Relaxed surfaces of LaNiIn4 (Cmcm)

Miller indices refer to the conventional cell with roughly a = 4.5 Å, b = 16.9 Å, c = 7.2 Å. A slab's termination, or an adsorbate's site, needn't be the most stable one. Unless it was free, the lattice is the bulk crystal's, which may come from another functional.

A (010) slab (32 In, 8 La and 8 Ni atoms), relaxed in r2SCAN:
48
Lattice="7.2386 0 0 0 8.9961 0 0 0 32.5855" pbc="T T F"
In 3.685 0 8.036
In 7.173 0 8.036
In 1.81 2.177 9.019
In 1.81 6.819 9.019
La 5.429 2.215 9.883
La 5.429 6.781 9.883
In 0.361 4.498 10.924
In 3.259 4.498 10.924
In 0.36 0 11.087
In 3.259 0 11.087
Ni 1.81 2.273 11.657
Ni 1.81 6.723 11.657
Ni 5.429 4.498 12.432
Ni 5.429 0 12.544
In 3.976 2.258 13.07
In 6.882 2.258 13.07
In 3.976 6.738 13.07
In 6.882 6.738 13.07
La 1.81 4.498 14.242
La 1.81 0 14.276
In 5.429 0 15.043
In 5.429 4.498 14.983
In 0 2.266 16.293
In 3.619 2.266 16.293
In 0 6.73 16.293
In 3.619 6.73 16.293
In 1.81 0 17.542
In 1.81 4.498 17.603
La 5.429 0 18.31
La 5.429 4.498 18.344
In 0.357 2.258 19.515
In 3.263 2.258 19.515
In 0.357 6.738 19.515
In 3.263 6.738 19.515
Ni 1.81 0 20.042
Ni 1.81 4.498 20.153
Ni 5.429 2.273 20.928
Ni 5.429 6.723 20.928
In 3.979 0 21.498
In 6.879 0 21.498
In 3.98 4.498 21.662
In 6.878 4.498 21.662
La 1.81 2.215 22.702
La 1.81 6.781 22.702
In 5.429 2.177 23.566
In 5.429 6.819 23.566
In 0.066 0 24.55
In 3.554 0 24.55

A (010) slab (16 In, 4 La and 4 Ni atoms), relaxed in r2SCAN with the first 9 atoms held:
24
Lattice="4.498 0 0 0 7.2386 0 0 0 31.2855" pbc="T T F"
La 2.249 1.81 13.011
In 2.249 5.429 13.693
In 0 0 14.993
In 0 3.619 14.993
In 2.249 1.81 16.293
La 2.249 5.429 16.975
In 0 0.357 18.21
In 0 3.262 18.21
Ni 2.249 1.81 18.827
In 0 1.81 7.761
La 0 5.429 8.665
In 2.249 0.37 9.671
In 2.249 3.25 9.671
Ni 0 1.81 10.427
Ni 2.249 5.429 11.14
In 0 3.969 11.78
In 0 6.888 11.78
Ni 0 5.429 19.714
In 2.249 3.98 20.219
In 2.249 6.878 20.219
La 0 1.81 21.467
In 0 5.429 22.394
In 2.249 3.647 23.285
In 2.249 7.211 23.285

A (112) slab (32 In, 8 La and 8 Ni atoms), relaxed in r2SCAN:
48
Lattice="8.7661 0 0 -2.308 11.3137 0 0 0 25.5901" pbc="T T F"
In 3.333 10.968 7.848
In 4.516 4.673 8.144
In 7.061 2.436 8.168
Ni 4.579 2.05 8.316
La 5.037 8.007 8.446
In 7.579 5.496 8.55
In -0.428 8.621 8.624
In 6.473 11.164 8.624
In 1.953 6.58 8.771
La 1.486 3.166 9.027
In 3.013 0.261 9.183
Ni 2.016 9.178 9.264
In 4.534 2.982 10.657
Ni 3.269 5.444 10.784
In 5.761 5.878 11.141
La 6.187 0.095 11.176
In 3.331 8.124 11.191
In 7.608 3.304 11.355
In 6.462 8.981 11.376
In 0.695 0.76 11.574
In 0.787 9.867 11.574
La 0.209 6.547 11.73
Ni 3.157 1.264 12.057
In 1.952 3.752 12.208
In 3.352 6.272 13.382
Ni 2.147 8.76 13.533
La 5.095 3.476 13.86
In 4.517 0.157 14.016
In 4.609 9.264 14.016
In 7.609 1.043 14.214
In 6.462 6.72 14.236
In 1.973 1.899 14.399
In -0.456 4.145 14.449
La -0.883 9.928 14.414
Ni 2.035 4.58 14.806
In 0.77 7.041 14.933
Ni 3.288 0.846 16.326
In 2.291 9.762 16.407
La 3.819 6.857 16.563
In 3.351 3.443 16.819
In 5.732 1.402 16.966
In 6.492 4.528 17.04
In 5.289 10.173 16.967
La 0.268 2.017 17.144
Ni 0.726 7.974 17.274
In 0.789 5.35 17.446
In 7.009 7.588 17.422
In -0.337 10.369 17.742

A (100) slab (40 In, 10 La and 10 Ni atoms), relaxed in r2SCAN:
60
Lattice="7.2386 0 0 0 16.9455 0 0 0 24.6361" pbc="T T F"
In 0.343 3.212 7.67
In 3.276 3.212 7.67
In 5.429 7.091 7.668
In 1.81 9.854 7.668
In 3.962 13.734 7.67
In 6.896 13.734 7.67
In 0 0 7.852
In 3.619 0 7.852
La 1.81 6.37 7.876
La 5.429 10.575 7.876
Ni 5.429 4.57 8.064
Ni 1.81 12.375 8.064
In 0 8.473 9.935
In 3.619 8.473 9.935
In 1.81 1.353 9.972
La 5.429 2.072 10.031
La 1.81 14.874 10.031
In 5.429 15.592 9.972
In 3.965 5.293 10.097
In 6.893 5.293 10.097
In 0.345 11.652 10.097
In 3.274 11.652 10.097
Ni 1.81 3.89 10.151
Ni 5.429 13.055 10.151
In 0 0 12.318
In 3.619 0 12.318
In 0.353 3.199 12.318
In 3.266 3.199 12.318
Ni 5.429 4.643 12.318
La 1.81 6.509 12.318
In 5.429 7.193 12.318
In 1.81 9.752 12.318
La 5.429 10.437 12.318
Ni 1.81 12.303 12.318
In 3.972 13.747 12.318
In 6.886 13.747 12.318
Ni 1.81 3.89 14.485
In 3.965 5.293 14.539
In 6.893 5.293 14.539
In 0.345 11.652 14.539
In 3.274 11.652 14.539
Ni 5.429 13.055 14.485
La 5.429 2.072 14.605
La 1.81 14.874 14.605
In 1.81 1.353 14.664
In 0 8.473 14.701
In 3.619 8.473 14.701
In 5.429 15.592 14.664
Ni 5.429 4.57 16.572
Ni 1.81 12.375 16.572
In 0 0 16.784
In 3.619 0 16.784
La 1.81 6.37 16.76
La 5.429 10.575 16.76
In 0.343 3.212 16.966
In 3.276 3.212 16.966
In 5.429 7.091 16.968
In 1.81 9.854 16.968
In 3.962 13.734 16.966
In 6.896 13.734 16.966

A (150) slab (32 In, 8 La and 8 Ni atoms), relaxed in r2SCAN:
48
Lattice="7.2386 0 0 0 14.0798 0 0 0 25.7559" pbc="T T F"
In 1.81 6.222 8.405
Ni 1.81 11.146 8.514
In 0.303 9.033 8.592
In 3.316 9.033 8.592
La 1.81 0.562 8.718
In 5.429 0.98 8.774
In 0.087 3.587 8.754
In 3.532 3.587 8.754
In 4.042 12.176 8.835
In 6.815 12.176 8.835
La 5.429 6.515 9.124
Ni 5.429 9.973 9.759
Ni 1.81 7.553 10.673
In 1.81 2.587 11.247
La 1.81 11.093 11.167
In 0.356 5.444 11.379
In 3.264 5.444 11.379
In 3.694 0.041 11.512
In 7.164 0.041 11.512
In 3.973 8.56 11.604
In 6.884 8.56 11.604
In 5.429 11.499 11.803
La 5.429 2.998 11.862
Ni 5.429 6.404 12.44
Ni 1.81 4.084 13.315
La 1.81 7.489 13.894
In 1.81 13.068 13.953
In 0.354 1.928 14.152
In 3.265 1.928 14.152
In 0.075 10.447 14.244
In 3.544 10.447 14.244
In 3.975 5.043 14.377
In 6.883 5.043 14.377
In 5.429 7.901 14.509
La 5.429 13.474 14.589
Ni 5.429 2.935 15.083
Ni 1.81 0.514 15.996
La 1.81 3.972 16.632
In 0.423 12.391 16.921
In 3.196 12.391 16.921
In 3.707 6.9 17.002
In 7.151 6.9 17.002
In 1.81 9.507 16.981
La 5.429 9.925 17.038
In 3.922 1.454 17.164
In 6.936 1.454 17.164
Ni 5.429 13.421 17.242
In 5.429 4.266 17.351

A (110) slab (24 In, 6 La and 6 Ni atoms), relaxed in r2SCAN:
36
Lattice="7.2386 0 0 0 8.7661 0 0 0 28.0154" pbc="T T F"
In 1.81 1.908 7.9
La 5.429 2.678 8.194
In 3.963 5.706 8.698
In 6.895 5.706 8.698
Ni 1.81 4.31 8.8
In 3.744 8.732 9.403
In 7.114 8.732 9.403
In 0.348 3.088 10.587
In 3.271 3.088 10.587
Ni 5.429 4.417 10.917
La 1.81 6.256 11.231
In 5.429 6.911 11.396
In 1.81 0.674 11.995
La 5.429 1.328 12.369
Ni 1.81 3.108 12.886
In 3.966 4.536 13.2
In 6.892 4.536 13.2
In 0 7.612 14.008
In 3.619 7.612 14.008
In 0.346 1.922 14.816
In 3.273 1.922 14.816
Ni 5.429 3.35 15.129
La 1.81 5.13 15.647
In 5.429 5.784 16.021
In 1.81 8.313 16.619
La 5.429 0.202 16.784
Ni 1.81 2.041 17.098
In 3.967 3.37 17.429
In 6.891 3.37 17.429
In 0.125 6.492 18.613
In 3.494 6.492 18.613
Ni 5.429 2.148 19.215
In 0.343 0.752 19.318
In 3.276 0.752 19.318
La 1.81 3.78 19.822
In 5.429 4.55 20.116

A (130) slab (24 In, 6 La and 6 Ni atoms), relaxed in r2SCAN:
36
Lattice="7.2386 0 0 0 10.831 0 0 0 25.7069" pbc="T T F"
In 0.394 0.163 7.813
In 3.226 0.163 7.813
In 1.81 8.161 8.326
Ni 5.429 0.824 8.807
La 5.429 8.636 8.905
In 0.117 5.733 9.248
In 3.502 5.733 9.248
In 5.429 3.241 9.66
La 1.81 2.673 9.818
Ni 1.81 9.975 10.231
In 3.952 0.336 10.904
In 6.906 0.336 10.904
In 0.353 8.088 11.363
In 3.266 8.088 11.363
In 1.81 5.222 11.863
Ni 5.429 9.277 12.182
La 5.429 5.773 12.312
In 0 2.802 12.853
In 3.619 2.802 12.853
La 1.81 10.662 13.395
Ni 1.81 7.158 13.524
In 5.429 0.382 13.844
In 3.973 8.347 14.344
In 6.885 8.347 14.344
In 0.332 5.268 14.803
In 3.287 5.268 14.803
Ni 5.429 6.46 15.476
La 5.429 2.931 15.889
In 1.81 2.363 16.047
In 3.736 10.702 16.459
In 7.121 10.702 16.459
La 1.81 7.799 16.802
Ni 1.81 4.78 16.9
In 5.429 8.274 17.381
In 4.013 5.441 17.894
In 6.845 5.441 17.894
